Relaxed crystal structures

Sc5Ge3 (P63/mcm), no spin, relaxed in r2SCAN:
{"group": "P6_3/mcm", "cell": {"a": 7.936, "c": 5.902}, "sites": [["Sc", "4d", "1/3", "2/3", 0], ["Sc", "6g", 0.2412, 0, 0.25], ["Ge", "6g", 0.607, 0, 0.25]]}

Lu3PtAl3Ge2 (P-62m), relaxed in r2SCAN:
{"group": "P-62m", "cell": {"a": 6.826, "c": 4.163}, "sites": [["Lu", "3f", 0.4156, 0, 0], ["Pt", "1a", 0, 0, 0], ["Al", "3g", 0.7656, 0, 0.5], ["Ge", "2d", "1/3", "2/3", 0.5]]}

In4GeSb2Te (I-4), relaxed in r2SCAN:
{"group": "I-4", "cell": {"a": 6.482, "c": 12.935}, "sites": [["In", "8g", 0.257, 0.2713, 0.1148], ["Sb", "2a", 0, 0, 0], ["Ge", "2b", 0, 0, 0.5], ["Sb", "2c", 0, 0.5, 0.25], ["Te", "2d", 0, 0.5, 0.75]]}
